Relaxed structures from a DFT study of these cases:
- a Ga vacancy with added 3 H near the interface of amorphous SiO2 on amorphous InGaZnO4 (model 2)
- a Ga vacancy near the interface of amorphous SiO2 on amorphous InGaZnO4 (model 2)

They can include metastable forms and reference structures, such as a clean host or a free molecule. Learned potentials proposed many of the starting structures, and made any amorphous part.

A periodic cell (Ga19H3In20O150Si35Zn20, charge +2), relaxed in r2SCAN:
247
Lattice="11 0 0 0 11 0 0 0 26.7144" pbc="T T T"
O 4.695 3.209 0.004
In 10.942 9.038 0.006
In 8.381 5.88 0.118
Zn 8.973 1.188 0.217
O 6.944 1.525 0.212
Zn 10.687 3.543 0.612
O 7.171 4.036 0.601
O 6.609 6.968 0.695
Zn 5.813 0.213 0.922
O 6.71 9.528 0.883
Ga 2.487 10.53 1.031
O 9.681 10.55 0.962
Zn 2.66 7.615 1.159
O 9.66 7.792 1.228
Zn 2.328 2.555 1.722
O 3.886 6.272 1.687
O 4.155 0.057 1.767
O 9.52 2.432 1.832
O 1.433 9.166 1.782
O 0.989 4.077 2.03
O 1.545 0.85 2.104
O 9.034 5.355 2.122
In 8.422 9.241 2.199
Zn 10.647 6.588 2.34
Zn 10.499 0.719 2.413
In 7.846 3.466 2.586
In 5.671 6.658 2.557
O 1.407 6.829 2.969
O 3.444 3.311 3.053
In 2.761 5.248 3.152
O 6.551 2.047 3.402
O 7.4 7.667 3.421
Ga 4.502 10.282 3.432
O 8.912 10.803 3.529
Ga 1.605 8.583 3.605
O 6.704 5.09 3.666
O 3.504 8.756 3.703
In 10.993 3.581 3.777
Ga 8.429 6.016 3.843
O 6.298 10.223 3.757
Zn 1.863 0.746 4.105
Zn 4.767 2.4 4.076
O 0.178 1.63 4.301
Ga 7.347 0.674 4.364
O 9.1 4.074 4.426
O 4.383 6.237 4.42
O 9.976 6.806 4.432
O 3.754 0.625 4.488
O 0.873 9.984 4.606
Zn 10.078 0.125 5.148
O 1.462 4.625 5.122
Zn 6.821 8.696 5.06
Ga 5.69 5.161 5.344
Ga 3.682 7.69 5.448
O 8.569 1.313 5.644
O 1.773 7.774 5.559
O 4.526 3.657 5.697
O 4.978 8.998 5.96
In 0.179 6.365 6.07
O 6.657 6.721 6.132
O 8.192 9.559 6.13
O 6.054 0.983 6.249
Ga 2.711 3.656 6.154
In 8.949 3.222 6.408
In 4.22 0.038 6.492
O 6.973 4.216 6.462
Ga 1.061 9.44 6.453
O 2.495 1.831 6.592
O 10.985 10.938 6.941
O 9.536 5.279 7.127
O 3.988 6.657 7.055
Zn 7.727 0.314 7.227
Zn 6.011 2.697 7.276
Ga 7.727 5.762 7.336
O 2.636 9.858 7.323
O 10.819 2.913 7.356
O 10.796 8.283 7.407
Ga 0.87 1.415 7.505
Zn 5.58 7.758 7.452
Ga 9 8.809 7.556
O 2.635 4.169 7.97
O 7.84 2.186 8.103
O 1.095 6.174 8.138
Zn 0.45 4.381 8.332
Ga 3.02 6.009 8.442
O 8.165 7.369 8.405
O 4.39 0.555 8.61
Zn 3.339 2.384 8.613
O 8.348 10.08 8.791
O 5.434 8.71 9.041
O 7.262 5.111 9.128
O 1.64 1.656 9.203
O 5.202 3.028 9.16
Ga 0.622 7.736 9.21
In 3.54 9.596 9.189
Ga 8.521 2.439 9.742
O 2.57 7.643 9.668
Ga 8.754 6.133 9.813
O 9.979 1.399 9.896
O 4.226 5.725 9.894
Ga 5.695 4.631 10.003
O 0.519 9.476 9.959
Zn 9.858 10.492 10.012
O 9.335 4.18 10.168
In 7.117 8.855 10.21
In 5.381 1.172 10.341
O 10.338 6.97 10.283
Ga 0.557 2.08 10.612
O 10.745 3.978 10.626
O 3.465 10.582 11.044
O 7.372 1.962 11.131
O 7.889 7.037 11.195
Ga 3.624 6.938 11.272
O 6.118 10.46 11.297
O 8.768 9.65 11.518
H 3.302 2.565 11.709
In 1.538 10.021 11.691
O 4.281 2.321 11.833
O 1.84 3.066 11.781
H 2.068 4.025 11.832
O 6.035 4.576 11.863
O 5.266 7.738 11.878
O 0.521 0.832 11.976
H 4.757 3.155 12.025
In 9.69 7.901 12.287
O 2.868 5.609 12.417
O 2.757 8.314 12.402
Zn 10.485 4.605 12.547
In 7.602 0.191 12.553
Zn 7.235 3.272 12.73
In 4.5 9.601 12.652
In 6.661 6.41 12.768
O 10.843 6.357 13.008
Zn 1.544 7.052 13.337
O 0.368 9.086 13.33
In 1.267 1.812 13.628
O 8.573 4.389 13.603
O 6.412 1.824 13.659
O 8.21 7.431 13.842
O 2.3 10.843 13.797
O 10.696 3.143 13.953
O 8.842 0.335 14.083
O 5.712 10.44 14.093
In 3.557 5.115 14.271
O 2.635 3.169 14.529
O 5.413 6.2 14.482
Si 1.149 9.926 14.51
Si 5.777 0.896 14.828
Si 9.461 3.741 14.858
O 0.154 0.04 15.155
O 2.283 6.492 15.195
Si 9.55 10.701 15.345
O 4.319 1.382 15.363
Si 8.287 7.87 15.411
O 9.313 9.107 15.507
O 8.506 2.748 15.681
O 4.173 8.227 15.663
O 1.657 8.976 15.69
Si 3.429 2.608 15.842
Si 5.456 7.252 15.77
O 6.741 8.197 15.797
O 10.134 4.731 15.965
O 4.308 3.996 16.143
Si 2.661 7.794 16.106
O 6.656 0.954 16.186
O 8.705 6.756 16.477
O 9.135 0.402 16.73
Si 8.045 1.582 16.715
O 2.41 2.23 16.998
O 5.325 6.268 17.047
Si 9.568 5.615 17.215
Si 4.934 4.77 17.485
O 2.626 7.586 17.682
O 6.185 3.934 17.965
O 0.514 0.88 18.234
O 7.973 2.156 18.213
O 8.648 4.724 18.187
O 10.673 6.298 18.174
Si 1.798 1.867 18.456
O 3.772 4.775 18.579
Si 7.592 3.638 18.72
O 1.318 3.223 19.182
O 2.943 1.096 19.314
Si 2.673 7.94 19.265
O 9.897 9.791 19.252
Si 10.809 0.128 19.498
O 3.132 9.458 19.533
Si 10.939 6.615 19.76
O 1.22 7.591 19.854
O 3.731 6.982 19.999
Si 3.87 5.386 20.098
O 9.893 1.19 20.322
O 7.46 3.695 20.316
Si 2.658 10.812 20.289
O 0.181 5.191 20.517
O 9.756 7.47 20.474
O 1.061 10.724 20.462
Si 1.27 3.988 20.615
Si 9.332 9.029 20.614
O 5.328 5.127 20.66
O 2.709 4.665 20.939
O 7.736 9.083 20.948
Si 6.492 4.352 21.443
O 3.332 0.036 21.726
O 1.01 2.865 21.748
Si 9.389 0.639 21.77
O 9.884 10.046 21.81
O 7.769 0.574 21.855
O 5.617 9.948 22.198
Si 7.215 10.057 22.166
O 5.79 3.178 22.297
O 7.253 5.428 22.337
O 10.02 1.58 22.914
Si 4.381 10.705 22.906
Si 0.454 2.302 23.153
O 9.557 4.998 23.427
O 8.729 7.416 23.359
O 4.95 1.047 23.612
Si 8.2 5.889 23.558
Si 5.283 2.618 23.703
O 7.797 9.77 23.659
O 1.347 1.248 24.025
O 3.701 9.804 24.062
O 3.898 3.333 24.22
O 0.457 3.517 24.206
O 0.881 6.036 24.275
Si 8.799 8.695 24.35
Si 10.731 4.913 24.504
O 6.431 2.927 24.817
O 3.197 7.308 24.783
O 10.249 9.178 24.798
O 7.522 5.682 24.982
Si 3.917 8.7 25.222
Si 2.008 6.38 25.378
O 5.518 8.461 25.369
Si 1.13 1.298 25.642
Si 3.401 3.53 25.741
O 8.082 8.261 25.771
O 2.678 4.96 25.928
O 10.198 4.933 26.062
O 10.714 1.875 26.186
O 1.422 10.827 26.239
O 2.319 2.364 26.283
Si 6.316 2.987 26.432
Si 6.643 8.316 26.494
O 1.268 7.18 26.578
O 3.439 9.134 26.708

A periodic cell (Ga19H3In20O150Si35Zn20), relaxed in r2SCAN:
247
Lattice="11 0 0 0 11 0 0 0 26.7144" pbc="T T T"
O 4.726 3.195 0.003
O 3.463 9.12 0.014
In 10.972 9.053 0.028
In 8.407 5.862 0.121
Zn 9.006 1.191 0.233
O 6.972 1.509 0.204
Zn 10.713 3.541 0.641
O 7.201 4.025 0.599
O 6.644 6.963 0.695
O 6.773 9.53 0.89
Zn 5.872 0.215 0.979
Ga 2.525 10.532 1.049
O 9.725 10.562 0.979
Zn 2.671 7.605 1.194
O 9.7 7.814 1.245
O 3.941 6.283 1.685
O 4.203 0.038 1.776
O 9.522 2.424 1.794
Zn 2.344 2.565 1.752
O 1.456 9.179 1.789
O 1.601 0.852 2.106
O 1.005 4.069 2.051
O 9.076 5.362 2.101
In 8.473 9.27 2.245
Zn 10.695 6.593 2.34
Zn 10.534 0.751 2.444
In 7.895 3.471 2.608
In 5.714 6.694 2.574
O 1.472 6.846 2.927
O 3.542 3.345 2.974
In 2.827 5.265 3.178
O 6.601 2.045 3.401
O 7.463 7.686 3.42
Ga 4.559 10.285 3.458
O 8.944 10.854 3.546
Ga 1.648 8.589 3.624
O 6.752 5.116 3.651
O 3.551 8.766 3.692
Ga 8.483 6.025 3.837
O 6.36 10.242 3.761
In 0.076 3.614 3.864
Zn 1.917 0.755 4.141
Zn 4.814 2.424 4.055
O 0.213 1.629 4.25
Ga 7.371 0.706 4.449
O 9.147 4.103 4.409
O 4.436 6.283 4.417
O 10.053 6.797 4.404
O 3.824 0.644 4.483
O 0.922 10.008 4.604
O 1.586 4.657 5.054
Zn 6.89 8.723 5.096
Zn 10.093 0.143 5.173
Ga 5.731 5.201 5.338
Ga 3.729 7.73 5.469
O 1.816 7.798 5.529
O 4.578 3.684 5.631
O 8.634 1.398 5.675
O 5.023 9.051 5.958
Ga 2.775 3.65 6.133
In 0.197 6.407 6.109
O 6.687 6.822 6.094
O 8.295 9.632 6.084
O 6.143 1.032 6.264
In 9.017 3.322 6.447
O 7.006 4.303 6.436
In 4.284 0.088 6.517
O 2.56 1.816 6.51
Ga 1.109 9.478 6.46
O 0.037 10.983 6.928
O 0.022 3.046 7.1
O 9.509 5.368 7.106
O 4.043 6.69 7.056
Zn 7.845 0.482 7.308
Zn 6.105 2.78 7.296
Ga 7.73 5.891 7.325
O 2.699 9.86 7.306
O 10.832 8.332 7.391
Ga 0.924 1.476 7.468
Zn 5.602 7.813 7.49
Ga 9.054 8.917 7.559
O 2.753 4.171 7.914
O 1.151 6.209 8.038
O 7.95 2.398 8.153
Zn 0.605 4.342 8.407
Ga 3.034 6.031 8.423
O 8.182 7.52 8.437
O 4.488 0.538 8.621
Zn 3.412 2.402 8.652
O 8.423 10.231 8.762
O 7.023 5.405 9.021
O 1.78 1.508 9.13
O 5.26 3.032 9.138
O 5.436 8.737 9.09
Ga 0.615 7.731 9.207
In 3.517 9.627 9.22
O 10.12 1.601 9.677
O 2.558 7.651 9.658
Ga 8.683 2.712 9.82
O 4.115 5.678 9.925
Ga 8.595 6.097 9.899
Ga 5.636 4.669 9.982
O 0.521 9.462 9.981
Zn 9.981 10.694 9.997
In 7.213 8.906 10.139
O 10.328 6.826 10.18
In 5.539 1.151 10.316
O 0.658 3.977 10.251
Ga 0.739 2.14 10.529
O 8.949 4.374 10.609
O 7.511 1.897 11.076
O 3.453 10.584 11.077
Ga 3.557 6.903 11.306
O 7.863 7.141 11.276
O 6.201 10.413 11.323
Zn 10.743 5.129 11.41
O 8.887 9.719 11.429
O 0.362 0.836 11.848
O 4.51 2.241 11.831
O 6.004 4.545 11.812
In 1.507 10.075 11.756
H 3.476 2.367 11.861
O 2.12 2.762 11.947
H 2.189 3.737 11.898
H 4.911 3.128 11.974
O 5.207 7.586 11.963
O 2.738 5.622 12.435
In 9.587 7.984 12.415
O 2.689 8.347 12.405
In 7.778 0.224 12.49
Zn 7.302 3.257 12.597
In 4.561 9.511 12.566
O 10.75 6.338 12.846
In 6.704 6.273 12.867
Zn 1.411 7.104 13.306
O 0.289 9.079 13.412
O 6.609 1.678 13.587
In 0.994 1.935 13.592
O 10.264 2.962 13.814
O 1.968 0.051 13.896
O 8.109 4.466 13.856
O 8.189 7.397 13.975
O 5.382 10.441 14.151
O 8.431 10.524 14.235
In 3.393 5.191 14.302
O 5.298 6.21 14.522
Si 0.935 10.018 14.602
Si 5.674 0.919 14.69
O 2.303 3.352 14.688
Si 9.231 3.719 14.796
O 4.259 1.692 14.966
O 2.127 6.614 15.178
O 10.805 10.94 15.291
Si 8.188 7.708 15.573
Si 9.289 10.393 15.553
O 4.078 8.282 15.663
O 8.445 2.647 15.758
Si 3.316 2.683 15.766
Si 5.332 7.276 15.786
O 1.601 9.129 15.758
O 10.05 4.664 15.885
O 6.654 8.163 15.878
O 9.309 8.81 15.942
Si 2.559 7.892 16.09
O 6.383 1.02 16.152
O 4.198 4.048 16.164
O 8.404 6.471 16.583
Si 7.814 1.514 16.715
O 8.77 0.223 16.825
O 2.517 2.074 17.004
O 5.109 6.342 17.091
Si 9.501 5.453 17.193
Si 4.881 4.801 17.471
O 2.527 7.611 17.663
O 6.252 4.117 17.864
O 10.583 6.262 18.105
O 0.524 0.827 18.234
O 7.692 2.05 18.238
O 8.804 4.457 18.253
Si 1.829 1.801 18.438
Si 7.536 3.581 18.694
O 3.814 4.663 18.655
O 1.34 3.173 19.139
Si 2.598 7.906 19.245
O 9.901 9.751 19.253
O 2.937 1.048 19.36
Si 10.801 0.095 19.496
O 3.071 9.409 19.575
Si 10.868 6.557 19.689
O 1.146 7.535 19.829
O 3.661 6.941 19.96
Si 3.832 5.357 20.13
O 9.866 1.152 20.308
O 7.343 3.695 20.284
Si 2.63 10.772 20.326
O 0.126 5.128 20.438
O 9.697 7.417 20.434
O 1.032 10.714 20.5
Si 1.234 3.943 20.567
Si 9.312 8.985 20.598
O 5.255 5.182 20.806
O 2.644 4.649 20.948
O 7.718 9.058 20.946
Si 6.46 4.356 21.461
O 0.973 2.818 21.705
Si 9.386 0.601 21.763
O 9.865 10.001 21.802
O 3.316 10.99 21.759
O 7.766 0.548 21.864
O 5.618 9.93 22.218
Si 7.216 10.031 22.175
O 5.798 3.156 22.313
O 7.295 5.396 22.334
O 10.029 1.533 22.909
Si 4.381 10.684 22.929
Si 0.46 2.27 23.135
O 9.605 5.001 23.415
O 8.757 7.405 23.352
O 4.947 1.033 23.622
Si 8.238 5.873 23.552
Si 5.296 2.602 23.718
O 7.81 9.744 23.663
O 1.363 1.23 24.013
O 3.716 9.783 24.089
O 3.919 3.332 24.229
O 0.483 3.5 24.167
O 0.93 6.015 24.28
Si 8.829 8.68 24.352
Si 10.772 4.897 24.499
O 6.454 2.907 24.82
O 3.245 7.287 24.803
O 10.275 9.171 24.803
O 7.563 5.661 24.974
Si 3.951 8.684 25.253
Si 2.044 6.37 25.396
O 5.556 8.469 25.389
Si 1.159 1.291 25.639
Si 3.427 3.518 25.755
O 8.116 8.237 25.768
O 2.708 4.949 25.947
O 10.233 4.912 26.051
O 10.745 1.875 26.17
O 1.462 10.823 26.239
O 2.346 2.354 26.269
Si 6.347 2.972 26.44
Si 6.688 8.317 26.512
O 1.295 7.178 26.579

A periodic cell (Ga19H3In20O150Si35Zn20), relaxed in r2SCAN:
247
Lattice="11 0 0 0 11 0 0 0 26.7144" pbc="T T T"
O 3.439 9.123 0.021
In 8.379 5.883 0.139
In 10.958 9.041 0.053
Zn 8.998 1.177 0.245
O 6.968 1.507 0.17
Zn 10.672 3.545 0.639
O 7.202 4.019 0.574
O 6.609 6.976 0.703
O 6.737 9.544 0.903
Zn 5.863 0.251 1.005
O 9.704 10.547 0.999
Ga 2.5 10.536 1.067
Zn 2.646 7.603 1.193
O 9.664 7.791 1.245
Zn 2.312 2.551 1.733
O 3.899 6.274 1.671
O 4.181 0.045 1.772
O 9.498 2.416 1.813
O 1.428 9.17 1.788
O 0.966 4.055 2.049
O 1.57 0.848 2.134
O 9.03 5.345 2.115
In 8.432 9.244 2.249
Zn 10.644 6.57 2.36
Zn 10.5 0.72 2.469
In 7.842 3.45 2.596
In 5.664 6.672 2.578
O 3.558 3.361 2.869
O 1.425 6.83 2.932
In 2.784 5.242 3.164
O 6.55 2.004 3.363
O 7.415 7.662 3.422
Ga 4.509 10.277 3.448
O 6.694 5.077 3.642
Ga 1.603 8.575 3.627
O 8.881 10.822 3.555
O 3.502 8.763 3.697
In 10.994 3.567 3.825
O 6.303 10.22 3.775
Ga 8.415 5.991 3.854
Zn 4.755 2.418 4.013
Zn 1.852 0.756 4.202
O 0.129 1.596 4.272
O 9.079 4.062 4.417
O 4.387 6.268 4.398
O 9.99 6.77 4.401
O 3.775 0.644 4.463
Ga 7.305 0.688 4.452
O 0.847 9.981 4.598
O 1.512 4.607 5.037
Zn 6.839 8.697 5.091
Zn 10.018 0.077 5.19
Ga 5.662 5.144 5.333
Ga 3.686 7.71 5.469
O 1.763 7.774 5.52
O 4.488 3.662 5.558
O 8.563 1.333 5.7
In 0.192 6.291 6.018
O 6.665 6.729 6.046
O 4.995 9.014 5.97
O 8.232 9.592 6.119
Ga 2.717 3.656 6.175
O 6.088 1.021 6.269
O 2.425 1.816 6.441
In 4.232 0.086 6.48
In 8.929 3.239 6.455
O 6.924 4.209 6.463
Ga 1.035 9.428 6.454
O 10.965 10.932 6.939
O 4.01 6.643 7.025
O 9.449 5.272 7.085
O 2.646 9.877 7.215
Zn 7.76 0.382 7.327
O 10.866 2.994 7.254
Ga 7.68 5.817 7.322
Ga 0.841 1.456 7.445
Zn 6.051 2.722 7.399
O 10.758 8.285 7.427
Zn 5.605 7.723 7.451
Ga 8.953 8.822 7.591
O 2.896 4.134 7.94
O 1.099 6.019 7.877
O 7.865 2.251 8.256
Ga 2.952 6.019 8.391
O 8.073 7.417 8.405
O 4.429 0.52 8.579
Zn 0.083 4.477 8.559
Zn 3.302 2.361 8.682
O 8.291 10.102 8.82
O 6.975 5.26 9.017
O 1.699 1.362 9.103
Ga 0.463 7.523 9.11
O 5.381 8.599 9.072
In 3.508 9.504 9.084
O 5.166 3 9.257
O 2.326 7.699 9.352
O 10.318 6.238 9.822
O 10.001 1.385 9.921
Ga 8.571 2.513 9.948
O 4.104 5.814 9.925
Ga 8.512 5.878 9.914
Ga 5.546 4.656 10.041
Zn 9.737 10.524 10.137
In 7.063 8.785 10.233
In 5.458 1.114 10.289
O 0.482 3.777 10.288
O 10.982 8.959 10.386
Ga 0.716 1.98 10.536
O 8.763 4.168 10.768
O 3.32 10.395 10.925
O 7.984 7.079 11.221
O 7.336 1.825 11.251
O 6.027 10.363 11.284
Ga 3.809 6.803 11.482
Zn 10.566 4.818 11.571
O 8.644 9.676 11.595
In 1.471 9.828 11.62
H 2.297 3.689 11.835
O 5.966 4.725 11.834
O 2.179 2.72 11.881
O 0.562 0.717 11.95
O 4.424 1.715 12.031
H 3.486 2.148 11.985
O 5.347 7.738 12.091
In 9.742 8.005 12.248
O 2.717 8.112 12.269
O 2.938 5.462 12.499
In 7.517 0.119 12.599
Zn 7.216 3.381 12.575
In 4.399 9.675 12.646
O 10.817 6.316 12.684
H 4.998 2.105 12.765
In 6.858 6.351 12.894
Zn 1.523 6.842 13.253
O 0.398 9.007 13.387
In 1.01 1.978 13.548
O 8.238 4.714 13.644
O 10.53 3.4 13.747
O 2.563 10.508 13.704
O 8.947 0.663 13.914
O 6.056 2.359 13.861
O 8.318 7.598 13.888
O 5.829 10.746 13.998
In 3.643 5.021 14.317
O 5.456 6.182 14.541
Si 1.286 9.87 14.453
O 2.571 3.063 14.59
Si 9.364 4.082 14.653
O 0.32 0.144 14.921
Si 5.785 1.137 14.884
O 2.306 6.478 15.166
Si 9.661 10.985 15.16
Si 8.314 8.119 15.417
O 9.202 9.464 15.429
O 4.329 1.321 15.615
O 8.504 3.058 15.582
O 4.17 8.227 15.689
O 10.044 5.052 15.806
Si 5.464 7.256 15.782
O 6.729 8.238 15.804
O 1.629 8.986 15.757
Si 3.366 2.556 15.903
O 6.829 1.114 16.126
Si 2.647 7.777 16.09
O 4.233 3.982 16.187
O 9.397 0.782 16.532
Si 8.195 1.852 16.586
O 8.894 7.189 16.587
O 2.354 2.246 17.08
Si 9.551 5.832 17.141
O 5.322 6.275 17.08
Si 4.896 4.777 17.493
O 2.617 7.545 17.677
O 6.124 3.906 17.985
O 8.482 4.998 18.029
O 8.146 2.368 18.12
O 10.705 6.25 18.201
O 0.507 0.859 18.295
Si 1.767 1.868 18.523
Si 7.606 3.793 18.636
O 3.75 4.792 18.609
O 1.28 3.226 19.239
Si 2.657 7.934 19.246
O 9.865 9.79 19.279
O 2.912 1.106 19.391
Si 10.796 0.108 19.543
O 3.111 9.46 19.506
Si 10.94 6.61 19.771
O 1.206 7.607 19.86
O 3.705 6.995 20.025
Si 3.86 5.4 20.121
O 7.516 3.837 20.247
Si 2.639 10.786 20.312
O 9.888 1.177 20.365
O 9.746 7.46 20.48
O 1.044 10.68 20.505
O 0.187 5.211 20.573
Si 9.316 9.014 20.637
Si 1.265 3.998 20.662
O 5.323 5.162 20.684
O 2.712 4.665 20.975
O 7.724 9.062 20.98
Si 6.534 4.405 21.413
O 3.324 10.976 21.746
Si 9.379 0.625 21.807
O 0.999 2.866 21.784
O 9.87 10.028 21.838
O 7.758 0.558 21.877
O 5.616 9.918 22.232
Si 7.211 10.04 22.2
O 5.872 3.196 22.26
O 7.28 5.474 22.33
O 10.008 1.568 22.948
Si 4.387 10.702 22.925
Si 0.443 2.295 23.185
O 9.575 5.011 23.432
O 8.765 7.434 23.378
O 4.975 1.073 23.549
Si 8.223 5.908 23.567
Si 5.332 2.639 23.662
O 7.806 9.772 23.688
O 1.348 1.239 24.032
O 3.719 9.843 24.114
O 3.946 3.353 24.182
O 0.452 3.514 24.226
O 0.904 6.03 24.273
Si 8.818 8.705 24.385
Si 10.743 4.921 24.521
O 6.482 2.922 24.778
O 3.212 7.33 24.773
O 10.262 9.198 24.834
O 7.536 5.695 24.982
Si 3.929 8.712 25.257
Si 2.035 6.386 25.375
O 5.532 8.479 25.39
Si 1.156 1.299 25.658
Si 3.438 3.529 25.712
O 8.089 8.262 25.788
O 2.721 4.964 25.894
O 10.204 4.942 26.07
O 10.739 1.875 26.195
O 2.352 2.372 26.248
O 1.456 10.833 26.254
Si 6.356 2.974 26.399
Si 6.654 8.332 26.523
O 1.283 7.175 26.569
O 4.738 3.198 26.665

A periodic cell (Ga19H3In20O150Si35Zn20, charge +1, net moment 1 μB), relaxed in r2SCAN:
247
Lattice="11 0 0 0 11 0 0 0 26.7144" pbc="T T T"
In 10.938 9.038 0.007
In 8.383 5.887 0.124
Zn 8.966 1.185 0.216
O 6.936 1.523 0.195
Zn 10.676 3.539 0.617
O 7.163 4.039 0.593
O 6.603 6.974 0.685
Zn 5.819 0.225 0.946
O 6.715 9.537 0.873
Ga 2.481 10.532 1.028
O 9.68 10.547 0.955
Zn 2.65 7.612 1.167
O 9.651 7.785 1.214
Zn 2.312 2.556 1.735
O 3.887 6.271 1.676
O 4.15 0.055 1.76
O 9.496 2.423 1.803
O 1.422 9.17 1.772
O 0.976 4.072 2.029
O 1.54 0.848 2.096
O 9.028 5.352 2.114
In 8.42 9.243 2.204
Zn 10.64 6.59 2.344
Zn 10.488 0.729 2.418
In 7.843 3.465 2.585
In 5.668 6.663 2.556
O 1.413 6.836 2.943
O 3.459 3.322 3.026
In 2.767 5.254 3.156
O 6.544 2.039 3.379
O 7.403 7.667 3.412
Ga 4.499 10.283 3.43
O 8.905 10.813 3.52
Ga 1.6 8.586 3.602
O 6.699 5.093 3.663
O 3.5 8.757 3.683
O 6.299 10.224 3.738
In 0.005 3.601 3.805
Ga 8.426 6.013 3.842
Zn 1.858 0.75 4.109
Zn 4.766 2.406 4.069
O 0.168 1.633 4.277
Ga 7.333 0.679 4.372
O 9.091 4.08 4.416
O 4.385 6.248 4.412
O 9.983 6.806 4.409
O 3.753 0.631 4.476
O 0.865 9.992 4.596
Zn 10.067 0.128 5.146
O 1.481 4.64 5.106
Zn 6.822 8.697 5.057
Ga 5.689 5.173 5.349
Ga 3.681 7.699 5.442
O 1.773 7.783 5.538
O 8.571 1.33 5.634
O 4.529 3.662 5.681
O 4.977 9.008 5.941
Ga 2.718 3.658 6.147
In 0.175 6.382 6.069
O 6.659 6.74 6.133
O 8.207 9.568 6.101
O 6.063 0.989 6.228
In 8.942 3.24 6.408
Ga 1.062 9.453 6.447
In 4.221 0.051 6.489
O 6.964 4.234 6.471
O 2.489 1.833 6.564
O 10.985 10.951 6.935
O 3.992 6.663 7.044
O 9.53 5.298 7.114
Zn 7.734 0.333 7.224
Zn 6.01 2.703 7.284
O 10.832 2.937 7.32
Ga 7.724 5.782 7.346
O 2.641 9.861 7.308
O 10.802 8.292 7.394
Ga 0.872 1.431 7.494
Zn 5.569 7.78 7.453
Ga 9.006 8.822 7.536
O 2.644 4.174 7.96
O 7.845 2.211 8.095
O 1.103 6.186 8.136
Zn 0.463 4.392 8.316
Ga 3.03 6.013 8.437
O 8.172 7.394 8.411
O 4.389 0.574 8.601
Zn 3.353 2.397 8.617
O 8.366 10.108 8.76
O 5.433 8.745 9.036
O 7.279 5.131 9.14
O 1.644 1.681 9.188
O 5.216 3.033 9.175
Ga 0.639 7.754 9.211
In 3.523 9.623 9.194
Ga 8.529 2.467 9.735
O 2.583 7.649 9.661
O 9.993 1.425 9.847
Ga 8.77 6.16 9.826
O 4.234 5.727 9.888
O 0.574 9.511 9.929
Ga 5.708 4.641 10.009
Zn 9.902 10.512 9.956
O 9.348 4.203 10.177
In 7.14 8.883 10.182
O 10.352 7.006 10.292
In 5.374 1.166 10.362
Ga 0.556 2.108 10.594
O 10.749 3.992 10.667
O 7.409 1.979 11.141
O 3.478 10.628 11.057
O 7.9 7.069 11.207
Ga 3.61 6.951 11.254
O 6.154 10.462 11.317
O 8.823 9.684 11.474
H 3.342 2.6 11.712
In 1.538 10.052 11.706
O 1.871 3.086 11.755
H 2.079 4.05 11.818
O 4.314 2.353 11.872
O 6.043 4.587 11.88
O 5.25 7.726 11.872
O 0.505 0.863 11.96
H 4.791 3.197 12.031
In 9.688 7.931 12.303
O 2.838 5.637 12.395
O 2.748 8.348 12.396
In 7.692 0.221 12.512
Zn 10.456 4.622 12.586
In 4.528 9.598 12.627
Zn 7.23 3.276 12.745
In 6.658 6.436 12.771
O 10.824 6.374 13.036
Zn 1.533 7.08 13.322
O 0.356 9.106 13.343
In 1.321 1.865 13.58
O 6.487 1.759 13.652
O 8.568 4.348 13.683
O 2.219 10.916 13.842
O 10.698 3.108 13.936
O 8.214 7.437 13.869
O 5.618 10.408 14.147
In 3.577 5.157 14.238
O 8.662 10.989 14.219
O 2.617 3.244 14.545
O 5.427 6.234 14.506
Si 1.096 9.959 14.542
Si 5.769 0.871 14.813
Si 9.483 3.664 14.889
O 2.297 6.525 15.177
O 0.053 10.978 15.241
O 4.318 1.447 15.287
Si 8.294 7.776 15.46
Si 9.493 10.527 15.471
O 8.592 2.606 15.704
O 4.189 8.252 15.705
O 9.4 8.921 15.703
O 1.678 9.009 15.69
Si 3.436 2.647 15.825
Si 5.465 7.272 15.803
O 6.77 8.189 15.858
O 10.177 4.63 16.01
Si 2.668 7.817 16.098
O 6.596 0.962 16.206
O 4.329 4.012 16.155
O 8.604 6.556 16.457
Si 8.015 1.495 16.745
O 9.028 0.252 16.832
O 2.434 2.23 16.988
O 5.313 6.288 17.078
Si 9.572 5.527 17.23
Si 4.952 4.778 17.489
O 2.603 7.581 17.674
O 6.23 3.973 17.959
O 0.518 0.883 18.223
O 7.925 2.099 18.233
O 10.643 6.31 18.157
O 8.734 4.617 18.257
Si 1.81 1.866 18.437
O 3.798 4.749 18.594
Si 7.598 3.591 18.738
O 1.328 3.22 19.17
O 2.947 1.09 19.303
Si 2.66 7.934 19.252
O 9.911 9.784 19.252
Si 10.812 0.129 19.486
O 3.122 9.451 19.529
Si 10.927 6.612 19.743
O 1.208 7.587 19.846
O 3.719 6.977 19.988
Si 3.871 5.383 20.1
O 9.89 1.187 20.309
O 7.433 3.657 20.332
Si 2.658 10.811 20.28
O 0.177 5.186 20.493
O 9.749 7.465 20.471
O 1.062 10.734 20.458
Si 1.27 3.986 20.601
Si 9.335 9.028 20.609
O 5.325 5.144 20.684
O 2.703 4.667 20.938
O 7.738 9.086 20.939
Si 6.479 4.34 21.452
O 3.336 0.033 21.716
O 1.006 2.862 21.735
O 7.769 0.576 21.845
Si 9.389 0.64 21.759
O 9.885 10.047 21.805
O 5.62 9.95 22.193
Si 7.217 10.059 22.16
O 5.761 3.17 22.296
O 7.257 5.405 22.343
O 10.019 1.584 22.901
Si 4.378 10.7 22.902
Si 0.454 2.303 23.144
O 8.715 7.416 23.346
O 9.566 5.005 23.419
O 4.941 1.04 23.615
Si 8.203 5.884 23.558
O 7.803 9.774 23.65
Si 5.267 2.614 23.707
O 1.344 1.247 24.014
O 3.694 9.792 24.048
O 3.882 3.327 24.219
O 0.461 3.52 24.191
O 0.886 6.036 24.268
Si 8.797 8.691 24.344
Si 10.736 4.914 24.502
O 6.42 2.932 24.809
O 3.204 7.301 24.776
O 10.251 9.164 24.789
O 7.531 5.679 24.983
Si 3.914 8.697 25.219
Si 2.01 6.381 25.376
O 5.517 8.47 25.361
Si 1.124 1.297 25.635
Si 3.391 3.526 25.743
O 8.075 8.264 25.76
O 2.674 4.96 25.925
O 10.2 4.93 26.055
O 10.706 1.875 26.167
O 1.421 10.826 26.228
O 2.31 2.363 26.275
Si 6.311 2.989 26.428
Si 6.64 8.324 26.491
O 1.267 7.184 26.568
O 4.689 3.207 26.711
O 3.43 9.132 26.7
